Relaxed structures: Y2PdGa7

One point defect at a time was put into Y2PdGa7: Ga vacancy (site 1 of 5); Y vacancy (next to 16 Ga); H interstitial. The perfect cell has 30 atoms. Its lattice was held, and the atoms relaxed.

Y2PdGa7 (P4mm), relaxed in r2SCAN:
{"group": "P4mm", "cell": {"a": 4.177, "c": 10.772}, "sites": [["Ga", "1a", 0, 0, 0.5827], ["Ga", "1b", 0.5, 0.5, 0.0885], ["Ga", "1b", 0.5, 0.5, 0.8653], ["Ga", "2c", 0, 0.5, 0.2335], ["Ga", "2c", 0, 0.5, 0.7288], ["Pd", "1a", 0, 0, 0.3587], ["Y", "1a", 0, 0, 0.9943], ["Y", "1b", 0.5, 0.5, 0.4855]]}

A neutral Ga vacancy (site 1 of 5) in Y2PdGa7 (P4mm), 30-atom cell, relaxed in r2SCAN:
{"group": "Cmm2", "cell": {"a": 5.908, "b": 17.723, "c": 10.772}, "sites": [["Ga", "2b", 0, 0.5, 0.0914], ["Ga", "2b", 0, 0.5, 0.862], ["Ga", "4c", 0.25, 0.25, 0.2326], ["Ga", "4c", 0.25, 0.25, 0.7347], ["Ga", "4e", 0, 0.1622, 0.8638], ["Ga", "4e", 0, 0.1639, 0.0905], ["Ga", "4e", 0, 0.3351, 0.5875], ["Ga", "8f", 0.2272, 0.0745, 0.7122], ["Ga", "8f", 0.245, 0.081, 0.2421], ["Pd", "2a", 0, 0, 0.3786], ["Pd", "4e", 0, 0.3324, 0.36], ["Y", "2a", 0, 0, 0.9849], ["Y", "2b", 0, 0.5, 0.4864], ["Y", "4e", 0, 0.168, 0.489], ["Y", "4e", 0, 0.3338, 0.9899]]}

A neutral Ga vacancy (site 1 of 5) in Y2PdGa7 (P4mm), 30-atom cell, relaxed in PBEsol:
{"group": "Cmm2", "cell": {"a": 5.861, "b": 17.582, "c": 10.744}, "sites": [["Ga", "2b", 0, 0.5, 0.0921], ["Ga", "2b", 0, 0.5, 0.8624], ["Ga", "4c", 0.25, 0.25, 0.2311], ["Ga", "4c", 0.25, 0.25, 0.7346], ["Ga", "4e", 0, 0.1613, 0.8644], ["Ga", "4e", 0, 0.1627, 0.0907], ["Ga", "4e", 0, 0.3344, 0.5858], ["Ga", "8f", 0.2275, 0.0747, 0.7093], ["Ga", "8f", 0.241, 0.0794, 0.2451], ["Pd", "2a", 0, 0, 0.3925], ["Pd", "4e", 0, 0.3327, 0.359], ["Y", "2a", 0, 0, 0.9815], ["Y", "2b", 0, 0.5, 0.486], ["Y", "4e", 0, 0.1684, 0.4877], ["Y", "4e", 0, 0.3331, 0.9887]]}

A neutral Y vacancy (next to 16 Ga) in Y2PdGa7 (P4mm), 30-atom cell, relaxed in r2SCAN:
{"group": "Cmm2", "cell": {"a": 5.908, "b": 17.723, "c": 10.772}, "sites": [["Ga", "2a", 0, 0, 0.5864], ["Ga", "2b", 0, 0.5, 0.0887], ["Ga", "2b", 0, 0.5, 0.867], ["Ga", "4c", 0.25, 0.25, 0.2309], ["Ga", "4c", 0.25, 0.25, 0.728], ["Ga", "4e", 0, 0.1624, 0.0889], ["Ga", "4e", 0, 0.1654, 0.8659], ["Ga", "4e", 0, 0.3344, 0.5811], ["Ga", "8f", 0.2478, 0.0812, 0.2321], ["Ga", "8f", 0.2495, 0.4169, 0.7306], ["Pd", "2a", 0, 0, 0.3644], ["Pd", "4e", 0, 0.3334, 0.3567], ["Y", "2b", 0, 0.5, 0.4825], ["Y", "4e", 0, 0.1657, 0.4851], ["Y", "4e", 0, 0.3338, 0.9983]]}

A neutral Y vacancy (next to 16 Ga) in Y2PdGa7 (P4mm), 30-atom cell, relaxed in PBEsol:
{"group": "Cmm2", "cell": {"a": 5.861, "b": 17.582, "c": 10.744}, "sites": [["Ga", "2a", 0, 0, 0.586], ["Ga", "2b", 0, 0.5, 0.0889], ["Ga", "2b", 0, 0.5, 0.8679], ["Ga", "4c", 0.25, 0.25, 0.2297], ["Ga", "4c", 0.25, 0.25, 0.7283], ["Ga", "4e", 0, 0.1618, 0.0891], ["Ga", "4e", 0, 0.165, 0.8671], ["Ga", "4e", 0, 0.3341, 0.581], ["Ga", "8f", 0.2487, 0.4167, 0.7297], ["Ga", "8f", 0.2496, 0.0816, 0.2336], ["Pd", "2a", 0, 0, 0.3646], ["Pd", "4e", 0, 0.3324, 0.358], ["Y", "2b", 0, 0.5, 0.4835], ["Y", "4e", 0, 0.1659, 0.4854], ["Y", "4e", 0, 0.3332, 0.9941]]}

A neutral H interstitial in Y2PdGa7 (P4mm), 30-atom cell, relaxed in r2SCAN:
31
Lattice="4.1775 4.1775 0 -8.3549 4.1775 0 0 0 10.7725" pbc="T T T"
H -6.266 4.177 0.765
Ga -2.089 2.089 0.876
Ga 2.097 2.237 0.918
Ga -2.097 6.118 0.918
Ga 0.012 2.09 2.446
Ga -0.012 6.265 2.446
Ga -2.078 4.099 2.484
Ga 2.078 4.256 2.484
Ga -4.177 6.266 2.452
Ga -6.266 4.177 2.627
Pd -4.152 4.174 3.823
Pd 0 4.177 3.821
Pd 4.152 4.181 3.823
Y -2.089 2.089 5.166
Y 2.101 2.128 5.184
Y -2.101 6.227 5.184
Ga -8.328 4.19 6.234
Ga -4.204 4.165 6.234
Ga 0 4.177 6.232
Ga 0.014 2.093 7.802
Ga -6.266 4.177 7.827
Ga -2.097 4.173 7.785
Ga 2.097 4.182 7.785
Ga -4.177 6.266 7.791
Ga -0.014 6.262 7.802
Ga -2.089 2.089 9.251
Ga 2.101 2.116 9.275
Ga -2.101 6.239 9.275
Y -8.311 4.194 10.609
Y -4.221 4.16 10.609
Y 0 4.177 10.592

A neutral H interstitial in Y2PdGa7 (P4mm), 30-atom cell, relaxed in PBEsol:
31
Lattice="4.1441 4.1441 0 -8.2881 4.1441 0 0 0 10.7443" pbc="T T T"
H -6.216 4.144 0.715
Ga -2.072 2.072 0.883
Ga 2.077 2.19 0.921
Ga -2.077 6.098 0.921
Ga 0.011 2.068 2.449
Ga -4.144 6.216 2.448
Ga -0.011 6.221 2.449
Ga -2.06 4.077 2.477
Ga 2.06 4.212 2.477
Ga -6.216 4.144 2.632
Pd -4.11 4.147 3.831
Pd 0 4.144 3.821
Pd 4.11 4.142 3.831
Y -2.072 2.072 5.159
Y 2.081 2.105 5.18
Y -2.081 6.183 5.18
Ga -4.168 4.133 6.222
Ga 0 4.144 6.213
Ga -8.264 4.155 6.222
Ga 0.01 2.078 7.78
Ga -6.216 4.144 7.806
Ga -2.078 4.14 7.766
Ga 2.078 4.148 7.766
Ga -4.144 6.216 7.774
Ga -0.01 6.21 7.78
Ga -2.072 2.072 9.243
Ga 2.079 2.096 9.263
Ga -2.079 6.193 9.263
Y -4.175 4.135 10.532
Y 0 4.144 10.537
Y -8.257 4.153 10.532
